Relaxed structures from a DFT study of interstitial C near the interface of SiO2 on the polar faces of 4H-SiC

They can include metastable forms and reference structures, such as a clean host or a free molecule. Learned potentials proposed many of the starting structures, and made any amorphous part.

A periodic cell (C92H8O63Si120, charge +2), relaxed in r2SCAN:
283
Lattice="11.0972 0 0 -0.4268 11.089 0 -0.8096 0.6209 25.9901" pbc="T T T"
C 4.056 4.631 0.5
C 4.926 1.631 0.647
C 3.168 7.621 0.624
C 7.956 1.036 0.734
C 0.968 5.298 0.725
C 6.155 6.858 0.697
C 8.273 9.022 0.7
C 10.846 0.108 0.76
C 1.882 2.378 0.758
C 10.009 3.047 0.783
C 7.029 3.885 0.775
C 9.18 6.062 0.816
C 0.18 8.285 0.801
C 5.3 9.811 0.783
C 2.313 10.556 0.755
Si 3.622 2.895 1.226
Si 2.751 5.849 1.16
Si 6.592 2.17 1.34
Si 5.734 5.125 1.284
Si 7.85 7.316 1.345
Si 4.875 8.08 1.325
Si 1.893 8.814 1.334
Si 7.03 10.316 1.263
Si 1.455 0.657 1.37
Si 0.601 3.575 1.375
Si 8.734 4.312 1.385
Si -0.228 6.581 1.429
Si 9.979 9.495 1.369
Si 4.029 11.039 1.355
Si 9.629 1.361 1.488
C 2.75 5.839 3.127
C 6.593 2.148 3.236
C 3.618 2.896 3.163
C 5.728 5.107 3.195
C 7.874 7.314 3.236
C 4.878 8.067 3.217
C 1.904 8.801 3.23
C 7.033 10.308 3.193
C 4.034 11.032 3.241
C 1.467 0.665 3.258
C 9.6 1.385 3.33
C 0.616 3.606 3.262
C 8.734 4.352 3.265
C -0.223 6.568 3.29
C 9.998 9.517 3.259
Si 3.184 1.175 3.845
Si 5.31 3.384 3.834
Si 2.338 4.122 3.812
Si 7.437 5.59 3.848
Si 4.449 6.336 3.816
Si 1.496 7.068 3.842
Si 6.592 8.567 3.829
Si 6.171 0.427 3.853
Si 0.208 1.892 3.911
Si 8.297 2.629 3.884
Si 10.443 4.84 3.885
Si 9.58 7.8 3.88
Si 3.607 9.303 3.854
Si 0.618 10.022 3.868
Si 8.725 10.749 3.89
C 5.315 3.379 5.748
C 2.341 4.122 5.738
C 4.459 6.338 5.734
C 6.594 8.561 5.742
C 6.173 0.418 5.759
C 3.186 1.17 5.758
C 0.201 1.895 5.796
C 8.298 2.631 5.778
C 10.442 4.846 5.777
C 7.444 5.593 5.754
C 1.493 7.069 5.751
C 9.585 7.805 5.774
C 3.611 9.3 5.758
C 0.623 10.026 5.772
C 8.726 10.756 5.783
Si 1.484 0.664 6.387
Si 9.581 1.397 6.382
Si 6.588 2.14 6.377
Si 3.614 2.89 6.372
Si 0.637 3.624 6.374
Si 8.728 4.359 6.37
Si 5.735 5.105 6.36
Si 2.766 5.841 6.369
Si -0.219 6.576 6.365
Si 7.869 7.323 6.361
Si 4.888 8.064 6.361
Si 1.911 8.796 6.374
Si 10.012 9.531 6.385
Si 7.017 10.276 6.386
Si 4.039 11.024 6.377
C 1.483 0.667 8.289
C 9.581 1.399 8.275
C 6.588 2.136 8.283
C 3.618 2.886 8.284
C 0.64 3.625 8.275
C 8.733 4.357 8.269
C 5.738 5.106 8.267
C 2.767 5.841 8.28
C -0.216 6.58 8.264
C 7.87 7.327 8.259
C 4.892 8.064 8.269
C 1.913 8.797 8.277
C 10.014 9.538 8.282
C 7.018 10.28 8.291
C 4.04 11.021 8.287
Si 9.161 6.099 8.844
Si 7.876 0.915 8.91
Si 4.884 1.65 8.928
Si 1.918 2.395 8.9
Si 10.029 3.116 8.864
Si 7.012 3.863 8.865
Si 4.039 4.606 8.908
Si 1.064 5.348 8.889
Si 6.165 6.833 8.886
Si 3.194 7.568 8.906
Si 0.205 8.309 8.879
Si 8.301 9.049 8.894
Si 5.312 9.784 8.915
Si 2.338 10.523 8.903
Si -0.658 11.267 8.896
C 9.163 6.099 10.735
C 7.881 0.92 10.835
C 1.926 2.397 10.818
C 10.038 3.11 10.77
C 7.014 3.856 10.762
C 4.043 4.607 10.831
C 1.066 5.346 10.812
C 6.168 6.834 10.797
C 3.199 7.571 10.824
C 0.205 8.314 10.782
C 8.303 9.051 10.803
C 5.313 9.786 10.832
C 2.334 10.527 10.801
C -0.659 11.275 10.801
C 4.88 1.65 10.869
Si 8.737 4.352 11.238
Si -0.229 6.592 11.333
Si 1.483 0.668 11.405
Si 9.594 1.404 11.437
Si 6.594 2.147 11.442
Si 0.643 3.608 11.384
Si 5.763 5.103 11.392
Si 2.78 5.852 11.449
Si 7.877 7.319 11.374
Si 1.911 8.809 11.414
Si 10.019 9.547 11.392
Si 7.018 10.278 11.444
Si 3.61 2.899 11.497
Si 4.902 8.068 11.469
Si 4.023 10.996 11.479
C 8.764 4.36 13.098
C 1.482 0.68 13.266
C 5.799 5.093 13.289
C -0.235 6.585 13.272
C 7.899 7.313 13.285
C 1.89 8.814 13.292
C 10.028 9.554 13.268
C 7.02 10.287 13.342
C 9.6 1.419 13.439
C 6.595 2.156 13.384
C 0.633 3.604 13.38
C 2.793 5.868 13.364
C 4.918 8.064 13.424
C 4.014 10.981 13.408
C 3.591 2.92 13.467
Si 10.45 4.856 13.535
Si 7.531 5.574 13.783
Si 8.311 2.684 13.859
Si 1.471 7.108 13.904
Si 9.602 7.835 13.856
Si 0.628 10.051 13.898
Si 8.733 10.743 13.947
Si 6.147 0.407 13.986
Si 3.165 1.145 13.981
Si 0.243 1.855 14.003
Si 5.33 3.412 13.99
Si 4.539 6.321 13.952
Si 6.645 8.556 13.986
Si 2.293 4.206 14.059
Si 3.555 9.227 14.055
H 1.241 7.164 15.34
C 8.295 3.835 15.388
O 9.535 7.926 15.485
O 0.659 10.225 15.539
O 6.041 0.445 15.594
O 2.953 1.027 15.607
O 5.424 3.622 15.621
O 1.938 4.497 15.65
O 4.76 6.156 15.577
O 6.994 8.549 15.61
O 8.744 10.501 15.576
O 0.439 1.681 15.655
C 8.043 5.03 15.71
O 3.302 8.931 15.659
Si 1.528 0.549 16.25
Si 8.489 8.997 16.162
Si 5.087 4.902 16.571
H 7.848 5.628 16.591
Si 2.312 5.133 17.12
O 2.391 6.748 17.095
Si 3.046 8.242 17.134
Si 6.19 0.746 17.171
H 10.414 1.821 17.166
O 7.429 1.782 17.308
O 3.781 4.545 17.427
O 6.155 5.293 17.714
O 8.749 8.93 17.721
O 4.858 1.46 17.759
O 4.514 8.165 17.788
O 1.199 11.505 17.842
O 6.05 10.395 17.863
O 9.981 1.522 17.974
O 2.057 9.112 18.066
O 1.405 4.564 18.324
Si 8.57 2.145 18.41
O 8.667 3.773 18.505
O 8.869 6.451 18.679
Si 5.54 9.063 18.651
Si 8.357 7.972 18.968
Si 1.437 10.318 18.964
O 6.747 8.067 19.051
Si 4.493 2.202 19.167
O 2.928 2.589 19.255
Si 5.808 5.032 19.331
O 5.416 3.478 19.44
Si 8.653 5.056 19.508
O 0.011 10.004 19.634
Si 1.819 3.687 19.657
O 8.106 1.439 19.782
H 4.769 5.933 19.816
O 4.8 9.55 19.979
O 0.471 2.977 20.199
O 7.181 5.212 20.164
O 2.454 10.649 20.194
O 4.905 1.149 20.306
O 9.032 8.548 20.295
O 9.762 4.855 20.647
Si 4.009 10.749 20.699
Si 10.063 9.678 20.829
O 2.389 4.642 20.86
Si 8.627 1.149 21.289
Si -0.556 3.589 21.313
O 9.21 10.969 21.297
O 9.475 2.464 21.729
O 1.033 6.695 21.748
O -0.237 9.028 22.075
O 7.31 0.909 22.209
Si 1.627 5.243 22.174
O 4.489 10.645 22.238
O 0.382 4.213 22.496
Si 0.188 7.637 22.761
Si 5.594 11.502 23.082
O 9.957 6.799 23.205
O 2.522 5.497 23.496
O 5.201 1.555 23.839
O 1.143 7.914 24.044
O 8.828 4.46 24.098
O 4.109 3.697 24.223
O 9.763 2.032 24.314
O 5.073 5.986 24.306
O 3.936 8.183 24.266
O 6.68 8.236 24.276
O 2.385 10.117 24.333
O 8.698 10.377 24.328
O 6.145 10.637 24.316
O -0.009 11.228 24.331
O 2.604 1.589 24.37
Si 9.585 5.877 24.473
Si 3.672 5.173 24.598
Si 4.061 2.203 24.752
Si 5.319 7.508 24.814
Si 2.441 8.561 24.761
Si 7.312 9.662 24.834
Si 1.491 11.317 24.9
Si 9.626 11.624 24.883
Si 8.793 3.12 25.042
O 7.442 2.135 25.325
O -0.096 5.662 25.285
O 8.546 6.763 25.359
H 0.991 3.011 25.652
H 6.253 4.494 25.67
H -0.65 8.858 25.696
H 4.457 10.443 25.681

A periodic cell (C92H8O63Si120, charge +2), relaxed in r2SCAN:
283
Lattice="11.0972 0 0 -0.4268 11.089 0 -0.8096 0.6209 25.9901" pbc="T T T"
C 4.06 4.632 0.504
C 3.171 7.622 0.624
C 7.956 1.036 0.734
C 4.923 1.633 0.651
C 0.971 5.298 0.724
C 6.157 6.861 0.699
C 8.275 9.02 0.708
C 10.846 0.108 0.763
C 1.882 2.38 0.756
C 10.009 3.048 0.782
C 7.03 3.886 0.775
C 9.182 6.061 0.814
C 0.181 8.286 0.799
C 5.298 9.813 0.787
C 2.313 10.556 0.754
Si 3.621 2.898 1.228
Si 2.753 5.851 1.16
Si 6.591 2.172 1.339
Si 5.737 5.128 1.286
Si 7.852 7.315 1.348
Si 4.876 8.082 1.326
Si 1.894 8.815 1.332
Si 7.03 10.317 1.262
Si 1.455 0.659 1.369
Si 0.601 3.576 1.374
Si 8.735 4.313 1.384
Si -0.227 6.582 1.427
Si 9.981 9.495 1.372
Si 4.028 11.04 1.356
Si 9.629 1.362 1.488
C 2.749 5.843 3.125
C 6.592 2.152 3.234
C 3.616 2.9 3.163
C 5.728 5.111 3.194
C 7.874 7.317 3.236
C 4.877 8.071 3.217
C 1.903 8.804 3.227
C 7.032 10.312 3.191
C 4.032 11.037 3.24
C 1.465 0.669 3.256
C 9.599 1.389 3.329
C 0.615 3.609 3.26
C 8.733 4.356 3.263
C -0.223 6.571 3.287
C 9.998 9.521 3.259
Si 6.169 0.431 3.85
Si 3.182 1.18 3.843
Si 5.308 3.388 3.831
Si 2.336 4.126 3.811
Si 7.436 5.594 3.847
Si 4.447 6.34 3.813
Si 1.494 7.073 3.839
Si 6.591 8.571 3.826
Si 0.208 1.897 3.91
Si 8.296 2.633 3.882
Si 10.443 4.844 3.883
Si 9.581 7.804 3.878
Si 3.605 9.307 3.851
Si 0.618 10.027 3.866
Si 8.725 10.753 3.889
C 5.312 3.385 5.742
C 2.337 4.128 5.736
C 4.454 6.344 5.729
C 1.49 7.077 5.746
C 6.591 8.568 5.736
C 6.169 0.425 5.753
C 3.183 1.176 5.753
C 0.199 1.901 5.795
C 8.296 2.637 5.774
C 10.44 4.853 5.773
C 7.442 5.598 5.75
C 9.584 7.811 5.77
C 3.606 9.308 5.754
C 0.622 10.034 5.768
C 8.725 10.763 5.781
Si 1.482 0.672 6.386
Si 9.58 1.405 6.38
Si 6.584 2.146 6.369
Si 3.61 2.896 6.367
Si 0.634 3.631 6.376
Si 8.727 4.366 6.365
Si 5.73 5.112 6.351
Si 2.76 5.848 6.364
Si -0.22 6.583 6.363
Si 7.868 7.33 6.353
Si 4.883 8.072 6.352
Si 1.907 8.803 6.373
Si 10.012 9.538 6.381
Si 7.014 10.284 6.378
Si 4.035 11.031 6.372
C 7.868 7.338 8.248
C 1.482 0.677 8.286
C 9.58 1.41 8.274
C 6.583 2.144 8.272
C 3.612 2.891 8.277
C 0.635 3.633 8.276
C 8.731 4.368 8.262
C 5.73 5.115 8.256
C 2.757 5.851 8.273
C -0.219 6.589 8.258
C 4.883 8.076 8.257
C 1.907 8.806 8.275
C 10.014 9.546 8.276
C 7.013 10.291 8.28
C 4.035 11.031 8.281
Si 7.009 3.872 8.847
Si 9.162 6.111 8.836
Si 7.874 0.925 8.899
Si 4.88 1.66 8.921
Si 1.912 2.404 8.906
Si 10.024 3.13 8.869
Si 4.024 4.614 8.889
Si 1.054 5.357 8.896
Si 6.158 6.847 8.86
Si 3.186 7.576 8.898
Si 0.2 8.312 8.886
Si 8.3 9.065 8.875
Si 5.307 9.796 8.904
Si 2.334 10.531 8.902
Si -0.657 11.275 8.89
C 7.006 3.871 10.739
C 9.158 6.118 10.723
C 7.879 0.933 10.819
C 1.915 2.411 10.82
C 10.029 3.128 10.781
C 4.016 4.614 10.808
C 1.053 5.354 10.816
C 6.157 6.852 10.766
C 3.19 7.58 10.815
C 0.197 8.31 10.789
C 8.301 9.08 10.782
C 5.309 9.799 10.821
C 2.333 10.534 10.801
C -0.656 11.282 10.79
C 4.878 1.661 10.868
Si 8.73 4.381 11.232
Si 5.73 5.113 11.313
Si 7.874 7.352 11.311
Si 1.482 0.681 11.403
Si 9.596 1.41 11.423
Si 6.599 2.16 11.421
Si 0.633 3.625 11.429
Si 2.759 5.863 11.443
Si -0.239 6.584 11.38
Si 4.889 8.083 11.449
Si 1.902 8.815 11.413
Si 10.022 9.556 11.387
Si 7.012 10.297 11.43
Si 3.601 2.907 11.493
Si 4.022 11.007 11.479
C 8.713 4.393 13.102
C 5.743 5.112 13.217
C 7.882 7.354 13.242
C 1.486 0.685 13.263
C -0.262 6.562 13.302
C 1.883 8.817 13.293
C 10.022 9.557 13.263
C 7.015 10.303 13.327
C 9.606 1.418 13.399
C 6.611 2.169 13.37
C 0.616 3.616 13.364
C 2.773 5.877 13.358
C 4.905 8.079 13.398
C 4.021 10.992 13.416
C 3.602 2.933 13.479
Si 7.447 5.63 13.464
Si 8.338 2.709 13.804
Si 10.4 4.84 13.823
Si 9.602 7.832 13.847
Si 4.51 6.344 13.923
Si 1.444 7.11 13.91
Si 0.624 10.056 13.893
Si 8.732 10.751 13.936
Si 6.158 0.425 13.982
Si 3.166 1.153 13.981
Si 0.248 1.868 13.998
Si 5.359 3.425 13.961
Si 2.273 4.207 14.046
Si 6.622 8.58 13.963
Si 3.548 9.235 14.051
C 9.58 4.179 15.408
H 1.253 7.173 15.353
O 4.804 6.17 15.533
O 9.496 7.914 15.47
O 0.665 10.217 15.535
O 6.117 0.503 15.598
O 2.956 1.026 15.606
O 5.638 3.684 15.568
O 1.934 4.496 15.642
O 6.968 8.563 15.582
O 8.731 10.498 15.567
O 0.436 1.666 15.652
C 8.739 3.315 15.718
O 3.333 8.936 15.663
Si 8.463 8.991 16.15
Si 1.528 0.544 16.241
H 8.111 2.68 16.367
Si 5.196 4.934 16.523
Si 2.383 5.119 17.093
O 2.439 6.734 17.078
Si 3.068 8.236 17.132
Si 6.177 0.699 17.196
O 3.865 4.518 17.326
H 10.467 1.842 17.368
O 7.401 1.732 17.48
O 4.83 1.405 17.749
O 6.26 5.3 17.667
O 8.732 8.906 17.706
O 4.525 8.132 17.806
O 6.045 10.338 17.842
O 1.206 11.502 17.837
O 9.959 1.43 18.074
O 2.075 9.105 18.062
O 1.5 4.566 18.321
Si 8.579 2.082 18.567
O 8.701 3.703 18.636
O 8.926 6.436 18.737
Si 5.557 9.02 18.667
Si 8.38 7.951 18.97
Si 1.464 10.319 18.96
O 6.766 8.031 19.068
Si 4.524 2.189 19.153
O 2.967 2.587 19.276
Si 5.855 5.023 19.268
O 5.473 3.459 19.356
Si 8.675 5.05 19.561
Si 1.867 3.697 19.666
H 4.779 5.897 19.718
O 0.046 10.014 19.651
O 8.092 1.346 19.897
O 4.834 9.539 19.993
O 0.495 3.013 20.186
O 7.183 5.213 20.169
O 2.499 10.662 20.175
O 4.962 1.15 20.297
O 9.044 8.579 20.282
O 9.768 4.862 20.72
Si 4.049 10.754 20.696
Si -1 9.672 20.842
O 2.437 4.638 20.878
Si -0.52 3.59 21.332
Si 8.671 1.116 21.388
O 9.268 10.952 21.379
O 9.527 2.448 21.744
O 1.051 6.673 21.751
O -0.202 9.002 22.072
Si 1.662 5.233 22.186
O 4.521 10.655 22.238
O 7.361 0.906 22.317
O 0.432 4.19 22.514
Si 0.207 7.614 22.765
Si 5.605 11.496 23.122
O 9.969 6.787 23.203
O 2.544 5.51 23.508
O 5.199 1.548 23.861
O 1.156 7.897 24.05
O 8.833 4.454 24.095
O 4.111 3.694 24.226
O 9.764 2.027 24.318
O 5.088 5.983 24.315
O 3.945 8.182 24.268
O 6.692 8.228 24.278
O 2.384 10.113 24.329
O 8.691 10.378 24.334
O -0.011 11.221 24.333
O 2.601 1.587 24.37
O 6.124 10.617 24.357
Si 9.59 5.87 24.473
Si 3.687 5.172 24.609
Si 4.055 2.203 24.761
Si 5.328 7.507 24.817
Si 2.449 8.557 24.762
Si 7.314 9.653 24.847
Si 1.49 11.313 24.899
Si 9.626 11.62 24.888
Si 8.794 3.118 25.043
O 7.443 2.133 25.325
O -0.092 5.655 25.286
O 8.552 6.758 25.357
H 0.992 3.015 25.651
H 6.255 4.496 25.67
H -0.651 8.86 25.694
H 4.452 10.443 25.686

A periodic cell (C92H8O63Si120, charge +4), relaxed in r2SCAN:
283
Lattice="11.0972 0 0 -0.4268 11.089 0 -0.8096 0.6209 25.9901" pbc="T T T"
C 4.043 4.629 0.495
C 4.917 1.629 0.64
C 3.164 7.622 0.612
C 10.842 0.105 0.748
C 7.956 1.037 0.708
C 1.873 2.381 0.747
C 0.944 5.277 0.686
C 6.158 6.854 0.69
C 8.273 9.023 0.691
C 2.308 10.56 0.742
C 9.996 3.037 0.767
C 7.014 3.878 0.765
C 9.192 6.04 0.769
C 0.182 8.287 0.787
C 5.293 9.811 0.77
Si 3.61 2.9 1.228
Si 2.748 5.869 1.168
Si 6.567 2.17 1.342
Si 5.718 5.13 1.289
Si 4.865 8.087 1.325
Si 1.894 8.828 1.334
Si 7.012 10.322 1.26
Si 1.445 0.659 1.368
Si 0.576 3.563 1.382
Si 8.716 4.299 1.384
Si -0.235 6.616 1.446
Si 7.831 7.343 1.354
Si 9.968 9.507 1.373
Si 4.016 11.044 1.352
Si 9.62 1.358 1.49
C 2.735 5.837 3.12
C 6.588 2.141 3.227
C 3.609 2.893 3.158
C 5.718 5.103 3.19
C 7.874 7.307 3.227
C 4.871 8.063 3.21
C 1.897 8.801 3.223
C 7.028 10.305 3.183
C 4.027 11.028 3.233
C 1.459 0.665 3.251
C 9.592 1.383 3.325
C 0.605 3.604 3.256
C 8.725 4.35 3.255
C -0.231 6.564 3.28
C 9.994 9.516 3.253
Si 5.295 3.382 3.841
Si 2.326 4.121 3.821
Si 4.437 6.337 3.825
Si 6.578 8.57 3.837
Si 6.156 0.426 3.863
Si 3.172 1.175 3.852
Si 0.198 1.891 3.921
Si 8.286 2.627 3.893
Si 10.43 4.837 3.895
Si 7.423 5.587 3.859
Si 1.49 7.077 3.856
Si 9.569 7.81 3.896
Si 3.596 9.306 3.864
Si 0.611 10.028 3.878
Si 8.715 10.751 3.9
C 5.304 3.374 5.742
C 2.328 4.118 5.735
C 4.444 6.334 5.728
C 1.479 7.068 5.749
C 6.585 8.557 5.735
C 6.162 0.414 5.755
C 3.175 1.166 5.753
C 0.191 1.893 5.796
C 8.288 2.629 5.775
C 10.431 4.844 5.774
C 7.433 5.589 5.751
C 9.576 7.802 5.773
C 3.599 9.298 5.755
C 0.614 10.026 5.77
C 8.718 10.754 5.781
Si 1.476 0.662 6.402
Si 9.575 1.395 6.4
Si 6.579 2.135 6.389
Si 3.602 2.883 6.383
Si 0.626 3.619 6.395
Si 8.72 4.354 6.386
Si 5.723 5.098 6.369
Si 2.751 5.835 6.382
Si -0.228 6.57 6.385
Si 7.861 7.317 6.373
Si 4.875 8.059 6.369
Si 1.899 8.793 6.391
Si 10.007 9.528 6.4
Si 7.009 10.273 6.395
Si 4.029 11.02 6.39
C 1.472 0.667 8.29
C 9.571 1.399 8.281
C 6.574 2.133 8.28
C 3.602 2.88 8.281
C 0.623 3.622 8.284
C 8.721 4.355 8.271
C 5.722 5.102 8.262
C 2.746 5.839 8.277
C -0.231 6.575 8.268
C 7.861 7.324 8.257
C 4.875 8.063 8.26
C 1.896 8.794 8.28
C 10.006 9.534 8.282
C 7.005 10.278 8.284
C 4.026 11.02 8.285
Si 7.865 0.913 8.919
Si 4.872 1.648 8.941
Si 1.903 2.393 8.925
Si 10.014 3.118 8.895
Si 7.002 3.857 8.872
Si 4.016 4.601 8.906
Si 1.045 5.343 8.918
Si 9.151 6.092 8.864
Si 6.149 6.834 8.879
Si 3.178 7.563 8.915
Si 0.19 8.297 8.905
Si 8.291 9.05 8.894
Si 5.299 9.783 8.919
Si 2.325 10.518 8.916
Si -0.666 11.263 8.909
C 9.145 6.094 10.749
C 7.87 0.918 10.828
C 1.905 2.4 10.831
C 10.018 3.114 10.802
C 6.999 3.855 10.759
C 4.008 4.602 10.815
C 1.043 5.34 10.828
C 6.148 6.838 10.775
C 3.181 7.566 10.821
C 0.185 8.291 10.799
C 8.292 9.062 10.79
C 5.299 9.785 10.824
C 2.321 10.52 10.804
C -0.667 11.268 10.798
C 4.87 1.649 10.874
Si 8.717 4.355 11.284
Si 5.721 5.1 11.334
Si 7.863 7.336 11.337
Si 1.472 0.667 11.416
Si 9.585 1.393 11.449
Si -0.25 6.565 11.405
Si 1.891 8.8 11.427
Si 10.012 9.541 11.402
Si 7.002 10.282 11.444
Si 6.59 2.143 11.451
Si 3.593 2.895 11.51
Si 0.621 3.614 11.455
Si 2.751 5.851 11.461
Si 4.88 8.071 11.465
Si 4.01 10.994 11.487
C 8.706 4.373 13.17
C 5.731 5.099 13.228
C 1.477 0.67 13.269
C -0.27 6.544 13.326
C 7.871 7.337 13.26
C 1.872 8.802 13.298
C 10.014 9.54 13.271
C 7.006 10.287 13.331
C 9.596 1.398 13.405
C 6.6 2.152 13.391
C 0.602 3.604 13.392
C 2.765 5.866 13.368
C 4.897 8.068 13.404
C 4.006 10.978 13.407
C 3.595 2.921 13.485
Si 7.431 5.615 13.499
Si 8.319 2.661 13.887
Si 10.381 4.821 13.861
Si 4.502 6.335 13.938
Si 1.438 7.098 13.929
Si 9.593 7.82 13.867
Si 0.616 10.042 13.905
Si 8.724 10.735 13.942
Si 6.139 0.403 13.989
Si 3.159 1.141 13.986
Si 0.238 1.847 14.005
Si 5.351 3.412 13.98
Si 6.613 8.57 13.982
Si 2.269 4.196 14.063
Si 3.538 9.226 14.055
C 8.989 3.538 15.443
H 1.253 7.163 15.373
O 4.805 6.166 15.541
O 9.488 7.907 15.486
O 0.663 10.205 15.543
O 6.055 0.445 15.594
O 2.953 1.02 15.609
O 5.641 3.684 15.576
O 6.967 8.562 15.595
O 8.73 10.498 15.568
O 0.428 1.645 15.656
O 1.947 4.496 15.657
O 3.316 8.934 15.657
C 9.872 4.354 15.817
Si 8.461 8.996 16.164
Si 1.531 0.532 16.251
Si 5.208 4.932 16.537
H -0.651 4.695 16.666
Si 2.409 5.125 17.105
O 2.47 6.737 17.089
Si 3.083 8.248 17.139
Si 6.233 0.743 17.17
H 10.407 1.72 17.164
O 7.472 1.782 17.299
O 3.88 4.511 17.344
O 6.265 5.32 17.676
O 8.751 8.94 17.716
O 4.9 1.455 17.759
O 4.552 8.188 17.783
O 1.215 11.501 17.841
O 6.108 10.395 17.859
O 10.008 1.514 18.017
O 2.077 9.1 18.069
O 1.493 4.573 18.314
Si 8.591 2.147 18.422
O 8.707 3.771 18.533
O 8.944 6.465 18.698
Si 5.586 9.068 18.651
Si 8.386 7.971 18.964
Si 1.466 10.316 18.959
O 6.775 8.056 19.059
Si 4.551 2.22 19.157
O 2.985 2.605 19.262
Si 5.868 5.055 19.279
O 5.482 3.495 19.399
Si 8.683 5.074 19.508
O 0.043 10.012 19.644
Si 1.872 3.694 19.654
H 4.8 5.94 19.733
O 8.104 1.45 19.794
O 4.85 9.573 19.978
O 0.512 2.999 20.191
O 7.212 5.244 20.16
O 2.491 10.662 20.179
O 4.949 1.174 20.313
O 9.048 8.568 20.293
O 9.786 4.868 20.661
Si 4.043 10.769 20.676
Si 10.077 9.696 20.817
O 2.423 4.651 20.871
Si 8.646 1.162 21.287
Si -0.529 3.596 21.296
O 9.228 10.982 21.31
O 9.509 2.469 21.73
O 1.046 6.706 21.743
O -0.232 9.05 22.082
O 7.342 0.928 22.24
Si 1.637 5.25 22.16
O 4.498 10.659 22.231
O 0.395 4.224 22.502
Si 0.193 7.654 22.733
Si 5.606 11.507 23.063
O 9.955 6.809 23.182
O 2.511 5.514 23.507
O 5.216 1.546 23.86
O 1.13 7.917 24.044
O 8.809 4.459 24.094
O 4.111 3.698 24.224
O 9.747 2.021 24.309
O 5.079 5.979 24.313
O 3.94 8.182 24.263
O 6.703 8.212 24.289
O 2.396 10.12 24.331
O 8.705 10.358 24.328
O 6.139 10.622 24.306
O -0.008 11.224 24.323
O 2.598 1.596 24.364
Si 9.573 5.872 24.414
Si 3.669 5.174 24.578
Si 4.06 2.2 24.732
Si 2.438 8.56 24.735
Si 5.32 7.505 24.797
Si 7.31 9.66 24.812
Si 1.493 11.319 24.877
Si 9.625 11.612 24.86
Si 8.782 3.11 25.021
O 7.427 2.125 25.324
O -0.126 5.72 25.291
O 8.567 6.762 25.363
H 0.981 3.017 25.641
H 6.235 4.482 25.66
H -0.649 8.854 25.682
H 4.454 10.441 25.666
